Relaxed structures from a DFT study of interstitial Cl inside the layer in free-standing monolayer BiOCl

They can include metastable forms and reference structures, such as a clean host or a free molecule. Learned potentials proposed many of the starting structures, and made any amorphous part.

A slab (Bi50Cl51O50, charge +2, net moment 1 μB), relaxed in r2SCAN+rVV10:
151
Lattice="19.2536 0 0 0 19.2536 0 0 0 21" pbc="T T F"
Cl 15.264 15.26 7.494
Cl 11.497 0.025 7.834
Cl 0.03 11.496 7.832
Cl 11.527 11.526 7.829
Cl 15.397 11.481 7.808
Cl 0.016 15.387 7.757
Cl 11.481 15.393 7.809
Cl 15.388 19.25 7.756
Cl 7.67 0.001 7.884
Cl 0.061 0.062 7.91
Cl 3.839 3.835 7.944
Cl 7.678 3.841 7.885
Cl 15.453 3.829 7.86
Cl 11.539 3.859 7.856
Cl 0.004 7.665 7.884
Cl 3.844 7.672 7.885
Cl 7.69 7.687 7.862
Cl 11.544 7.686 7.853
Cl 15.426 7.676 7.855
Cl 3.865 11.536 7.854
Cl 7.687 11.543 7.854
Cl 7.678 15.425 7.856
Cl 3.834 15.455 7.856
Cl 3.825 0.019 7.956
Cl 0.02 3.821 7.955
Bi 16.911 16.91 8.645
Bi 9.601 1.941 9.229
Bi 13.428 1.984 9.211
Bi 5.792 5.789 9.245
Bi 9.614 5.792 9.231
Bi 13.45 5.805 9.238
Bi 1.944 9.596 9.228
Bi 5.794 9.611 9.231
Bi 9.623 9.62 9.224
Bi 13.462 9.61 9.209
Bi 17.317 9.591 9.206
Bi 17.358 13.337 9.154
Bi 1.985 13.42 9.208
Bi 5.808 13.446 9.239
Bi 13.418 13.417 9.184
Bi 9.613 13.461 9.209
Bi 9.595 17.315 9.206
Bi 13.344 17.357 9.156
Bi 5.764 1.95 9.283
Bi 17.285 2.076 9.26
Bi 1.954 5.761 9.283
Bi 17.323 5.829 9.252
Bi 2.077 17.271 9.252
Bi 5.831 17.321 9.252
Bi 1.916 1.914 9.408
O 17.276 15.37 10.25
O 15.377 17.264 10.244
O 0.001 13.445 10.435
O 15.39 13.44 10.385
O 13.441 15.386 10.387
O 13.452 19.25 10.439
O 9.617 0.006 10.494
O 17.04 0.281 10.498
O 7.704 1.935 10.532
O 11.546 1.935 10.497
O 15.307 2.021 10.507
O 5.792 3.872 10.544
O 9.628 3.859 10.509
O 13.437 3.892 10.503
O 3.875 5.788 10.543
O 7.708 5.783 10.518
O 11.535 5.793 10.505
O 15.391 5.785 10.51
O 19.246 5.797 10.541
O 1.938 7.7 10.532
O 5.786 7.704 10.519
O 9.623 7.705 10.505
O 13.468 7.702 10.5
O 17.322 7.711 10.514
O 0.009 9.614 10.494
O 3.862 9.623 10.509
O 7.707 9.62 10.505
O 11.544 9.621 10.49
O 15.393 9.625 10.476
O 1.939 11.541 10.496
O 5.795 11.533 10.504
O 9.622 11.542 10.491
O 13.455 11.537 10.465
O 17.339 11.527 10.466
O 3.893 13.434 10.504
O 7.703 13.466 10.5
O 11.539 13.453 10.465
O 2.023 15.306 10.499
O 5.785 15.39 10.51
O 9.627 15.39 10.477
O 0.285 17.043 10.498
O 7.713 17.319 10.514
O 11.53 17.335 10.468
Cl 18.29 18.289 10.497
O 5.801 19.243 10.539
O 3.889 1.938 10.619
O 1.941 3.884 10.621
O 17.329 3.88 10.57
O 3.879 17.329 10.567
O 0.052 1.953 10.75
O 1.953 0.058 10.756
Bi 15.414 15.411 11.594
Bi 15.377 11.564 11.724
Bi 0.046 15.25 11.742
Bi 11.567 15.375 11.725
Bi 7.736 0.01 11.802
Bi 11.5 0.004 11.755
Bi 15.255 0.058 11.754
Bi 3.911 3.907 11.824
Bi 7.717 3.864 11.8
Bi 11.524 3.879 11.769
Bi 15.346 3.905 11.798
Bi 0.014 7.733 11.802
Bi 3.868 7.714 11.8
Bi 7.707 7.705 11.785
Bi 11.536 7.714 11.777
Bi 15.387 7.728 11.779
Bi 0.007 11.496 11.755
Bi 3.88 11.52 11.769
Bi 7.716 11.533 11.778
Bi 11.539 11.537 11.765
Bi 3.904 15.341 11.795
Bi 7.73 15.384 11.78
Bi 3.986 19.222 11.85
Bi 19.226 3.984 11.851
Bi 0.415 0.407 12.354
Cl 9.639 9.638 13.148
Cl 13.487 9.653 13.124
Cl 17.329 9.66 13.124
Cl 1.876 13.5 13.146
Cl 9.651 13.485 13.124
Cl 13.493 13.491 13.064
Cl 17.313 13.506 13.05
Cl 9.66 17.325 13.124
Cl 13.508 17.307 13.05
Cl 17.278 17.273 13.092
Cl 5.847 1.93 13.198
Cl 9.652 1.9 13.152
Cl 13.498 1.872 13.15
Cl 17.314 1.935 13.245
Cl 1.934 5.841 13.199
Cl 5.802 5.797 13.179
Cl 9.642 5.781 13.155
Cl 13.466 5.789 13.153
Cl 17.303 5.827 13.175
Cl 1.904 9.649 13.153
Cl 5.785 9.639 13.155
Cl 5.789 13.467 13.152
Cl 1.939 17.333 13.248
Cl 5.831 17.302 13.172
Cl 2.062 2.06 13.506

A slab (Bi50Cl51O50, charge +2, net moment 1 μB), relaxed in r2SCAN+rVV10:
151
Lattice="19.2536 0 0 0 19.2536 0 0 0 21" pbc="T T F"
Cl 15.105 19.083 7.396
Cl 15.314 15.301 7.647
Cl 0.05 0.041 7.917
Cl 11.451 0.01 7.895
Cl 11.544 3.859 7.911
Cl 15.443 3.871 7.909
Cl 11.543 7.711 7.932
Cl 15.429 7.714 7.933
Cl 11.517 11.531 7.924
Cl 15.414 11.518 7.926
Cl 11.44 15.371 7.869
Cl 3.83 3.825 8.037
Cl 0.062 3.859 7.995
Cl 7.673 3.853 7.967
Cl 0.026 7.689 7.981
Cl 3.84 7.676 7.988
Cl 7.682 7.692 7.959
Cl 0.049 11.533 7.97
Cl 3.862 11.543 7.986
Cl 7.661 11.551 7.968
Cl 7.642 15.415 7.973
Cl 3.786 15.509 7.974
Cl 7.651 19.238 7.973
Cl 0.078 15.503 8.057
Cl 3.808 19.235 8.084
Bi 16.721 17.41 8.536
Bi 13.413 2.008 9.249
Bi 13.24 17.272 9.191
Bi 9.593 1.937 9.3
Bi 17.391 2.089 9.314
Bi 5.792 5.787 9.338
Bi 9.618 5.795 9.311
Bi 13.464 5.82 9.289
Bi 17.318 5.848 9.314
Bi 1.95 9.602 9.34
Bi 5.788 9.61 9.347
Bi 9.62 9.625 9.32
Bi 13.468 9.627 9.288
Bi 17.325 9.648 9.304
Bi 13.421 13.423 9.269
Bi 9.598 13.459 9.321
Bi 17.376 13.46 9.317
Bi 9.552 17.317 9.304
Bi 5.766 1.951 9.377
Bi 1.947 5.761 9.369
Bi 1.976 13.419 9.379
Bi 5.801 13.44 9.383
Bi 2.081 17.179 9.391
Bi 5.816 17.332 9.387
Bi 1.923 1.9 9.51
O 16.847 0.032 9.997
O 15.343 17.193 10.225
O 13.468 19.24 10.429
O 11.559 1.938 10.534
O 15.36 2.022 10.521
O 13.448 3.88 10.537
O 15.38 13.485 10.485
O 13.39 15.379 10.469
O 11.498 17.328 10.545
O 5.819 0 10.644
O 9.611 0.014 10.57
O 7.708 1.946 10.619
O 5.798 3.878 10.639
O 9.639 3.861 10.58
O 17.331 3.912 10.62
O 3.863 5.772 10.639
O 7.718 5.783 10.6
O 11.551 5.795 10.571
O 15.387 5.795 10.564
O 19.25 5.793 10.623
O 1.935 7.699 10.631
O 5.783 7.689 10.623
O 9.631 7.705 10.589
O 13.475 7.716 10.566
O 17.323 7.717 10.591
O 0.004 9.621 10.601
O 3.869 9.612 10.631
O 7.703 9.613 10.613
O 11.548 9.632 10.573
O 15.4 9.644 10.569
O 1.953 11.519 10.641
O 5.791 11.529 10.629
O 9.61 11.538 10.598
O 13.465 11.551 10.556
O 17.339 11.57 10.585
O 0.043 13.417 10.614
O 11.527 13.444 10.558
O 7.69 13.463 10.625
O 2.035 15.319 10.648
O 17.393 15.289 10.606
O 9.611 15.383 10.581
O 7.709 17.319 10.633
Cl 18.381 18.14 10.557
O 3.905 1.955 10.702
O 1.918 3.846 10.708
O 3.892 13.434 10.666
O 5.768 15.392 10.652
O 3.874 17.341 10.714
O 19.206 1.921 10.762
O 1.966 0.134 10.918
O 0.419 17.15 10.975
Bi 15.325 0.037 11.641
Bi 15.42 15.431 11.671
Bi 11.546 0.007 11.809
Bi 11.538 3.878 11.829
Bi 15.353 3.883 11.834
Bi 11.55 7.712 11.85
Bi 15.392 7.723 11.85
Bi 15.378 11.564 11.815
Bi 11.557 15.368 11.831
Bi 7.76 0.023 11.904
Bi 3.913 3.902 11.913
Bi 7.73 3.867 11.884
Bi 19.207 3.956 11.91
Bi 0.004 7.71 11.887
Bi 3.861 7.7 11.903
Bi 7.713 7.697 11.879
Bi 0.014 11.464 11.888
Bi 3.88 11.506 11.915
Bi 7.718 11.522 11.897
Bi 11.541 11.54 11.856
Bi 3.897 15.336 11.945
Bi 7.727 15.386 11.903
Bi 19.151 15.172 11.959
Bi 4.011 19.24 11.983
Bi 0.459 0.308 12.488
Cl 13.535 1.844 13.141
Cl 13.499 17.357 13.077
Cl 17.249 1.845 13.182
Cl 9.691 1.909 13.221
Cl 9.672 5.774 13.231
Cl 13.473 5.778 13.209
Cl 17.297 5.81 13.248
Cl 9.649 9.625 13.24
Cl 17.303 9.649 13.222
Cl 13.499 9.657 13.205
Cl 9.65 13.474 13.232
Cl 13.484 13.507 13.157
Cl 17.281 17.25 13.227
Cl 9.676 17.35 13.213
Cl 5.865 1.963 13.305
Cl 1.906 5.818 13.279
Cl 5.808 5.783 13.272
Cl 1.909 9.616 13.272
Cl 5.795 9.61 13.269
Cl 1.917 13.444 13.301
Cl 5.798 13.461 13.283
Cl 17.315 13.483 13.277
Cl 5.855 17.331 13.291
Cl 1.979 2.08 13.604
Cl 2.086 17.553 13.554

A slab (Bi50Cl51O50, net moment 1 μB), relaxed in r2SCAN+rVV10:
151
Lattice="19.2536 0 0 0 19.2536 0 0 0 21" pbc="T T F"
Cl 4.138 19.05 7.261
Cl 3.903 15.289 7.541
Cl 0.07 0.211 7.644
Cl 3.912 3.966 7.721
Cl 11.59 3.847 7.845
Cl 7.741 3.872 7.768
Cl 19.167 3.939 7.773
Cl 7.737 7.74 7.806
Cl 11.578 7.707 7.848
Cl 3.844 7.755 7.803
Cl 3.831 11.54 7.843
Cl 7.738 11.553 7.823
Cl 7.812 15.356 7.765
Cl 7.814 19.243 7.761
Cl 15.403 3.81 7.92
Cl 15.406 7.691 7.88
Cl 19.21 7.722 7.861
Cl 11.605 11.569 7.873
Cl 15.397 11.567 7.917
Cl 19.207 11.558 7.894
Cl 11.642 15.413 7.888
Cl 11.627 19.217 7.874
Cl 15.495 15.509 7.995
Cl 19.218 15.515 8.023
Cl 15.434 19.191 8.024
Bi 2.458 17.395 8.41
Bi 1.787 2.108 8.999
Bi 5.828 2.007 9.103
Bi 5.981 17.265 9.087
Bi 9.659 1.932 9.193
Bi 5.79 5.83 9.154
Bi 9.638 5.799 9.207
Bi 1.937 5.857 9.183
Bi 5.778 9.639 9.206
Bi 9.636 9.632 9.235
Bi 1.923 9.66 9.238
Bi 5.805 13.428 9.204
Bi 9.655 13.464 9.245
Bi 9.707 17.313 9.213
Bi 13.494 1.945 9.281
Bi 13.469 5.782 9.25
Bi 17.313 5.761 9.259
Bi 13.478 9.618 9.276
Bi 17.312 9.619 9.279
Bi 13.475 13.45 9.324
Bi 1.838 13.48 9.303
Bi 13.496 17.32 9.332
Bi 17.361 1.867 9.409
Bi 17.297 13.465 9.372
Bi 17.278 17.259 9.541
O 2.364 0.068 9.774
O 3.871 17.2 10.101
O 3.917 1.997 10.349
O 5.774 19.232 10.297
O 7.685 1.935 10.401
O 0.099 2.015 10.417
O 1.961 3.927 10.422
O 5.805 3.885 10.38
O 3.881 5.811 10.422
O 3.865 13.506 10.442
O 5.842 15.395 10.388
O 7.745 17.327 10.432
O 9.636 0.009 10.461
O 11.54 1.939 10.516
O 9.614 3.857 10.463
O 13.46 3.871 10.54
O 0.006 5.77 10.483
O 7.711 5.795 10.455
O 11.536 5.779 10.499
O 15.393 5.77 10.538
O 1.928 7.708 10.486
O 5.79 7.725 10.46
O 9.626 7.708 10.486
O 13.467 7.687 10.533
O 17.324 7.69 10.535
O 3.855 9.638 10.48
O 7.711 9.64 10.481
O 11.552 9.618 10.529
O 19.25 9.62 10.53
O 9.643 11.548 10.515
O 1.919 11.559 10.532
O 5.786 11.557 10.476
O 7.719 13.456 10.473
O 9.638 15.389 10.497
Cl 0.961 18.283 10.506
O 13.434 0.002 10.579
O 15.339 1.933 10.623
O 17.316 3.821 10.571
O 15.387 9.602 10.555
O 13.466 11.532 10.559
O 17.297 11.516 10.594
O 15.372 13.442 10.635
O 19.216 13.402 10.594
O 11.564 13.471 10.551
O 1.826 15.306 10.603
O 13.493 15.392 10.612
O 11.543 17.319 10.551
O 17.258 15.333 10.664
O 15.403 17.35 10.713
O 17.308 0.125 10.907
O 18.823 17.256 11.229
Bi 3.899 0.066 11.467
Bi 3.88 3.863 11.644
Bi 3.82 15.461 11.601
Bi 7.682 0.007 11.68
Bi 0.086 3.848 11.711
Bi 7.703 3.877 11.69
Bi 3.866 7.709 11.736
Bi 7.7 7.709 11.738
Bi 7.685 15.383 11.731
Bi 11.472 0.015 11.799
Bi 11.523 3.863 11.769
Bi 15.373 3.899 11.808
Bi 0.002 7.668 11.777
Bi 11.542 7.695 11.779
Bi 15.4 7.688 11.809
Bi 7.71 11.545 11.763
Bi 11.54 11.528 11.808
Bi 19.241 11.47 11.833
Bi 3.867 11.567 11.755
Bi 11.519 15.395 11.82
Bi 15.199 0.061 11.924
Bi 15.388 11.497 11.862
Bi 15.35 15.322 11.911
Bi 0.143 15.217 12.02
Bi 18.725 19.201 12.592
Cl 1.96 1.814 12.996
Cl 5.682 1.816 13.017
Cl 5.745 17.39 12.987
Cl 9.536 1.914 13.125
Cl 1.971 5.77 13.123
Cl 5.781 5.761 13.098
Cl 9.573 5.757 13.141
Cl 5.772 9.637 13.135
Cl 5.776 13.519 13.093
Cl 9.551 17.364 13.138
Cl 13.367 1.97 13.246
Cl 13.44 5.773 13.191
Cl 17.347 5.786 13.171
Cl 1.969 9.606 13.155
Cl 9.6 9.62 13.166
Cl 13.441 9.587 13.208
Cl 17.333 9.573 13.213
Cl 2.011 13.39 13.246
Cl 9.589 13.48 13.168
Cl 13.435 13.455 13.245
Cl 17.265 13.361 13.294
Cl 13.365 17.341 13.252
Cl 1.863 17.112 13.365
Cl 17.279 2.039 13.472
Cl 17.05 17.533 13.739

A slab (Bi50Cl51O50, charge +1), relaxed in r2SCAN+rVV10:
151
Lattice="19.2536 0 0 0 19.2536 0 0 0 21" pbc="T T F"
Cl 4.131 19.038 7.251
Cl 3.903 15.295 7.546
Cl 0.063 0.227 7.654
Cl 3.916 3.965 7.725
Cl 11.588 3.846 7.847
Cl 7.742 3.874 7.772
Cl 19.172 3.939 7.769
Cl 7.738 7.741 7.808
Cl 11.575 7.705 7.849
Cl 3.847 7.754 7.805
Cl 3.833 11.54 7.846
Cl 7.737 11.554 7.825
Cl 7.81 15.363 7.766
Cl 7.813 19.235 7.765
Cl 15.403 3.808 7.92
Cl 15.407 7.688 7.881
Cl 19.211 7.721 7.863
Cl 11.604 11.569 7.873
Cl 15.394 11.563 7.916
Cl 19.211 11.555 7.894
Cl 11.638 15.414 7.888
Cl 11.622 19.219 7.875
Cl 15.493 15.511 7.989
Cl 19.216 15.515 8.036
Cl 15.429 19.196 8.025
Bi 2.475 17.4 8.415
Bi 1.772 2.11 8.983
Bi 5.832 2.014 9.097
Bi 5.792 5.832 9.143
Bi 5.99 17.265 9.078
Bi 9.66 1.933 9.183
Bi 9.638 5.8 9.196
Bi 13.467 5.783 9.238
Bi 17.312 5.762 9.248
Bi 1.94 5.858 9.171
Bi 5.779 9.639 9.195
Bi 9.636 9.632 9.223
Bi 1.923 9.66 9.226
Bi 5.808 13.425 9.194
Bi 9.657 13.464 9.234
Bi 9.711 17.313 9.201
Bi 13.492 1.947 9.268
Bi 13.477 9.618 9.262
Bi 17.311 9.618 9.266
Bi 13.474 13.447 9.309
Bi 1.839 13.477 9.292
Bi 13.497 17.321 9.321
Bi 17.354 1.869 9.397
Bi 17.298 13.464 9.359
Bi 17.273 17.249 9.523
O 2.364 0.073 9.782
O 3.869 17.198 10.101
O 3.933 1.999 10.346
O 5.777 19.228 10.292
O 7.683 1.934 10.396
O 0.095 2.024 10.4
O 1.962 3.927 10.414
O 5.811 3.888 10.374
O 3.884 5.812 10.414
O 7.714 5.797 10.449
O 3.867 13.505 10.434
O 5.845 15.395 10.382
O 7.748 17.325 10.426
O 9.636 0.01 10.453
O 11.539 1.941 10.508
O 9.613 3.855 10.456
O 13.46 3.872 10.531
O 0.005 5.769 10.475
O 11.534 5.778 10.491
O 15.392 5.769 10.529
O 1.929 7.707 10.477
O 5.793 7.726 10.453
O 9.627 7.71 10.477
O 13.466 7.685 10.524
O 17.323 7.69 10.525
O 3.856 9.637 10.472
O 7.713 9.642 10.473
O 11.552 9.618 10.52
O 15.386 9.601 10.545
O 19.25 9.62 10.52
O 9.645 11.55 10.506
O 13.465 11.531 10.547
O 1.92 11.558 10.523
O 5.787 11.558 10.468
O 7.719 13.455 10.465
O 11.566 13.472 10.541
O 9.64 15.386 10.489
O 11.542 17.317 10.543
Cl 0.959 18.288 10.5
O 13.43 0.002 10.571
O 15.333 1.932 10.615
O 17.312 3.821 10.564
O 17.295 11.515 10.583
O 15.367 13.44 10.623
O 19.216 13.401 10.584
O 1.83 15.302 10.598
O 13.496 15.393 10.6
O 17.245 15.329 10.65
O 15.401 17.353 10.705
O 17.31 0.131 10.898
O 18.815 17.252 11.215
Bi 3.903 0.075 11.471
Bi 3.881 3.863 11.639
Bi 3.825 15.458 11.6
Bi 7.681 0.007 11.676
Bi 0.087 3.85 11.705
Bi 7.705 3.881 11.688
Bi 3.867 7.709 11.731
Bi 7.701 7.71 11.734
Bi 3.867 11.564 11.749
Bi 7.686 15.381 11.728
Bi 11.468 0.015 11.796
Bi 11.522 3.864 11.763
Bi 15.37 3.903 11.802
Bi 0.002 7.666 11.771
Bi 11.543 7.696 11.773
Bi 15.4 7.689 11.802
Bi 7.712 11.545 11.759
Bi 11.541 11.527 11.802
Bi 19.239 11.468 11.826
Bi 11.518 15.394 11.814
Bi 15.187 0.063 11.918
Bi 15.387 11.495 11.854
Bi 15.346 15.315 11.9
Bi 0.155 15.214 12.015
Bi 18.7 19.187 12.584
Cl 1.962 1.813 12.961
Cl 5.688 1.817 13.007
Cl 5.751 17.385 12.972
Cl 9.54 1.913 13.108
Cl 1.967 5.773 13.104
Cl 5.785 5.765 13.08
Cl 9.576 5.758 13.123
Cl 1.968 9.607 13.134
Cl 5.772 9.639 13.116
Cl 9.604 9.622 13.148
Cl 5.776 13.518 13.077
Cl 9.592 13.481 13.15
Cl 9.556 17.363 13.122
Cl 13.368 1.964 13.231
Cl 13.442 5.773 13.172
Cl 17.345 5.787 13.151
Cl 13.441 9.586 13.188
Cl 17.331 9.574 13.193
Cl 2.005 13.388 13.23
Cl 13.436 13.454 13.225
Cl 13.365 17.346 13.233
Cl 17.263 13.362 13.272
Cl 1.871 17.098 13.339
Cl 17.275 2.032 13.457
Cl 17.047 17.549 13.749

A slab (Bi50Cl51O50, charge +2, net moment 1 μB), relaxed in HSE06:
151
Lattice="19.2772 0 0 0 19.2772 0 0 0 21" pbc="T T F"
Cl 15.148 19.066 7.274
Cl 15.353 15.346 7.604
Cl 11.471 0.006 7.799
Cl 11.552 3.866 7.815
Cl 15.4 3.944 7.81
Cl 11.549 7.742 7.833
Cl 15.437 7.742 7.835
Cl 15.44 11.542 7.832
Cl 11.538 11.554 7.826
Cl 11.471 15.405 7.775
Cl 3.821 15.538 7.759
Cl 0.081 3.893 7.898
Cl 7.682 3.867 7.878
Cl 0.037 7.695 7.89
Cl 3.842 7.673 7.899
Cl 7.694 7.696 7.864
Cl 0.04 11.532 7.871
Cl 3.885 11.525 7.876
Cl 7.674 11.566 7.863
Cl 7.666 15.439 7.872
Cl 0.142 15.47 7.927
Cl 7.666 19.249 7.874
Cl 0.031 19.269 7.894
Cl 3.849 3.83 7.97
Cl 3.838 19.255 7.998
Bi 16.755 17.52 8.52
Bi 13.257 17.302 9.103
Bi 9.6 1.945 9.224
Bi 13.413 2.043 9.167
Bi 17.405 2.101 9.229
Bi 9.625 5.808 9.231
Bi 13.475 5.84 9.198
Bi 17.313 5.863 9.221
Bi 1.959 9.582 9.249
Bi 9.634 9.638 9.234
Bi 13.473 9.642 9.201
Bi 17.346 9.661 9.222
Bi 13.447 13.446 9.178
Bi 9.622 13.483 9.232
Bi 17.378 13.467 9.231
Bi 2.171 17.061 9.157
Bi 9.572 17.345 9.215
Bi 5.757 1.969 9.297
Bi 1.938 5.745 9.29
Bi 5.8 5.79 9.261
Bi 5.799 9.606 9.259
Bi 1.972 13.38 9.277
Bi 5.838 13.425 9.28
Bi 5.848 17.389 9.291
Bi 1.872 1.909 9.526
O 16.887 0.048 9.921
O 15.357 17.236 10.166
O 13.491 0.003 10.337
O 11.57 1.949 10.441
O 15.366 2.051 10.439
O 13.444 3.901 10.441
O 15.397 13.508 10.398
O 2.129 15.31 10.447
O 13.412 15.402 10.379
O 11.521 17.354 10.449
O 5.848 -0.001 10.55
O 9.627 0.018 10.479
O 7.723 1.956 10.536
O 9.649 3.87 10.491
O 17.301 3.96 10.529
O 7.732 5.792 10.515
O 11.554 5.816 10.488
O 15.378 5.833 10.469
O 19.27 5.795 10.526
O 1.939 7.705 10.542
O 5.796 7.695 10.536
O 9.64 7.722 10.497
O 13.478 7.748 10.476
O 17.336 7.725 10.499
O 0.003 9.624 10.507
O 3.881 9.614 10.531
O 7.718 9.623 10.522
O 11.556 9.659 10.478
O 15.418 9.665 10.478
O 1.959 11.512 10.547
O 5.814 11.53 10.525
O 9.621 11.561 10.502
O 13.487 11.57 10.466
O 17.358 11.588 10.493
O 0.058 13.427 10.52
O 7.701 13.48 10.519
O 11.546 13.466 10.461
O 17.413 15.279 10.541
O 5.766 15.408 10.53
O 9.628 15.403 10.484
O 7.727 17.339 10.532
Cl 18.596 18.157 10.517
O 3.949 1.946 10.64
O 19.159 2.032 10.609
O 5.806 3.89 10.563
O 3.87 5.774 10.567
O 3.92 13.416 10.556
O 3.859 17.393 10.593
O 1.936 3.836 10.654
O 0.533 17.179 10.859
O 1.931 0.317 11.078
Bi 15.367 0.066 11.519
Bi 15.407 15.46 11.568
Bi 11.586 0.017 11.707
Bi 11.546 3.898 11.738
Bi 15.354 3.896 11.744
Bi 15.403 7.733 11.75
Bi 15.386 11.561 11.711
Bi 11.571 15.394 11.735
Bi 7.791 0.031 11.811
Bi 3.927 3.923 11.836
Bi 7.745 3.87 11.791
Bi 19.167 3.959 11.808
Bi 0.003 7.704 11.787
Bi 3.863 7.701 11.81
Bi 7.722 7.709 11.782
Bi 11.56 7.725 11.752
Bi 0.031 11.447 11.788
Bi 3.9 11.506 11.807
Bi 7.737 11.53 11.794
Bi 11.553 11.563 11.754
Bi 3.934 15.319 11.784
Bi 7.741 15.41 11.792
Bi 4.05 0 11.879
Bi 19.119 15.13 11.883
Bi 0.534 0.334 12.686
Cl 13.5 17.371 12.989
Cl 9.702 1.909 13.134
Cl 13.514 1.877 13.053
Cl 17.225 1.957 13.124
Cl 13.464 5.816 13.126
Cl 13.517 9.698 13.119
Cl 17.333 9.672 13.133
Cl 9.659 13.504 13.138
Cl 13.497 13.535 13.07
Cl 17.362 17.292 13.081
Cl 9.684 17.359 13.116
Cl 5.894 1.951 13.234
Cl 5.81 5.793 13.196
Cl 9.683 5.789 13.15
Cl 17.3 5.845 13.165
Cl 1.921 5.859 13.192
Cl 1.901 9.631 13.183
Cl 5.811 9.629 13.181
Cl 9.656 9.657 13.153
Cl 1.922 13.467 13.187
Cl 5.798 13.483 13.179
Cl 17.418 13.535 13.234
Cl 5.877 17.327 13.195
Cl 1.911 2.194 13.726
Cl 2.033 17.765 13.713

A slab (Bi50Cl51O50, charge -1), relaxed in HSE06:
151
Lattice="19.2772 0 0 0 19.2772 0 0 0 21" pbc="T T F"
Cl 17.349 17.349 6.685
Cl 0.011 0.012 8.841
Cl 15.41 0.011 8.841
Cl 0.011 15.411 8.841
Cl 15.41 15.411 8.841
Cl 3.918 0.031 8.941
Cl 11.504 0.031 8.942
Cl 0.031 3.918 8.942
Cl 15.39 3.918 8.942
Cl 0.031 11.504 8.942
Cl 15.39 11.504 8.942
Cl 3.918 15.391 8.942
Cl 11.504 15.39 8.942
Cl 7.711 0 8.967
Cl 3.878 3.879 8.955
Cl 7.711 3.863 8.964
Cl 11.543 3.879 8.955
Cl -0.001 7.711 8.967
Cl 3.863 7.711 8.964
Cl 7.711 7.711 8.966
Cl 11.559 7.711 8.964
Cl 15.422 7.711 8.967
Cl 3.879 11.543 8.955
Cl 11.543 11.543 8.955
Cl 7.711 11.559 8.964
Cl 7.711 15.423 8.967
Bi 17.35 17.35 9.14
Bi 5.79 1.923 10.376
Bi 9.632 1.923 10.376
Bi 1.971 1.97 10.37
Bi 13.452 1.971 10.37
Bi 17.35 1.954 10.38
Bi 1.923 5.79 10.376
Bi 5.785 5.785 10.381
Bi 9.637 5.785 10.381
Bi 13.499 5.79 10.376
Bi 17.35 5.784 10.378
Bi 1.923 9.632 10.376
Bi 5.785 9.637 10.381
Bi 9.637 9.637 10.381
Bi 13.499 9.632 10.376
Bi 17.35 9.638 10.378
Bi 1.971 13.451 10.37
Bi 5.79 13.499 10.376
Bi 9.632 13.499 10.376
Bi 13.451 13.452 10.37
Bi 17.35 13.468 10.38
Bi 1.954 17.349 10.38
Bi 5.784 17.35 10.378
Bi 9.638 17.349 10.378
Bi 13.468 17.35 10.381
O 1.958 0.031 11.574
O 5.784 0.002 11.631
O 9.638 0.002 11.631
O 13.464 0.031 11.574
O 17.349 0.12 11.592
O 7.711 1.927 11.641
O 0.031 1.958 11.574
O 3.867 1.952 11.624
O 11.555 1.952 11.624
O 15.391 1.958 11.574
O 1.952 3.867 11.624
O 5.794 3.864 11.636
O 9.628 3.864 11.636
O 13.47 3.867 11.624
O 17.35 3.851 11.633
O 0.002 5.784 11.631
O 3.864 5.794 11.636
O 7.711 5.789 11.642
O 11.558 5.794 11.636
O 15.42 5.784 11.631
O 1.927 7.711 11.641
O 5.789 7.711 11.642
O 9.633 7.711 11.642
O 13.495 7.711 11.641
O 17.35 7.711 11.633
O 0.002 9.638 11.631
O 3.864 9.628 11.636
O 7.711 9.633 11.642
O 11.557 9.628 11.636
O 15.42 9.638 11.631
O 1.952 11.555 11.624
O 5.794 11.557 11.636
O 9.628 11.557 11.636
O 13.47 11.555 11.625
O 17.35 11.571 11.633
O 0.031 13.464 11.573
O 3.867 13.47 11.624
O 7.711 13.495 11.641
O 11.555 13.47 11.624
O 15.391 13.463 11.574
O 17.349 15.302 11.592
O 1.958 15.391 11.573
O 5.784 15.42 11.631
O 9.638 15.42 11.631
O 13.463 15.391 11.574
O 0.12 17.349 11.592
O 3.851 17.35 11.633
O 7.711 17.35 11.633
O 11.571 17.349 11.633
O 15.302 17.349 11.592
Bi 15.483 15.483 12.758
Bi 19.216 15.483 12.757
Bi 15.483 19.216 12.757
Bi 19.216 19.216 12.757
Bi 3.828 0.004 12.89
Bi 7.711 0 12.888
Bi 11.594 0.004 12.89
Bi 0.004 3.828 12.89
Bi 15.418 3.828 12.89
Bi 3.864 3.864 12.899
Bi 7.711 3.859 12.892
Bi 11.557 3.864 12.899
Bi 0 7.711 12.889
Bi 3.859 7.711 12.892
Bi 7.711 7.711 12.897
Bi 11.563 7.711 12.892
Bi 15.422 7.711 12.888
Bi 0.004 11.594 12.89
Bi 3.864 11.557 12.899
Bi 7.711 11.563 12.892
Bi 11.558 11.558 12.899
Bi 15.418 11.594 12.89
Bi 3.828 15.418 12.89
Bi 7.711 15.422 12.889
Bi 11.594 15.418 12.89
Cl 17.349 17.35 14.231
Cl 5.783 1.931 14.3
Cl 9.639 1.931 14.3
Cl 1.959 1.958 14.273
Cl 13.463 1.959 14.273
Cl 17.35 2.005 14.292
Cl 1.931 5.783 14.3
Cl 5.787 5.787 14.315
Cl 9.635 5.787 14.315
Cl 13.491 5.783 14.3
Cl 17.35 5.778 14.288
Cl 1.931 9.639 14.3
Cl 5.787 9.635 14.315
Cl 9.635 9.634 14.315
Cl 13.491 9.639 14.3
Cl 17.35 9.643 14.288
Cl 17.35 13.416 14.293
Cl 1.959 13.463 14.273
Cl 5.783 13.491 14.3
Cl 9.639 13.49 14.3
Cl 13.463 13.463 14.273
Cl 2.006 17.35 14.293
Cl 5.779 17.349 14.287
Cl 9.643 17.349 14.288
Cl 13.416 17.349 14.293
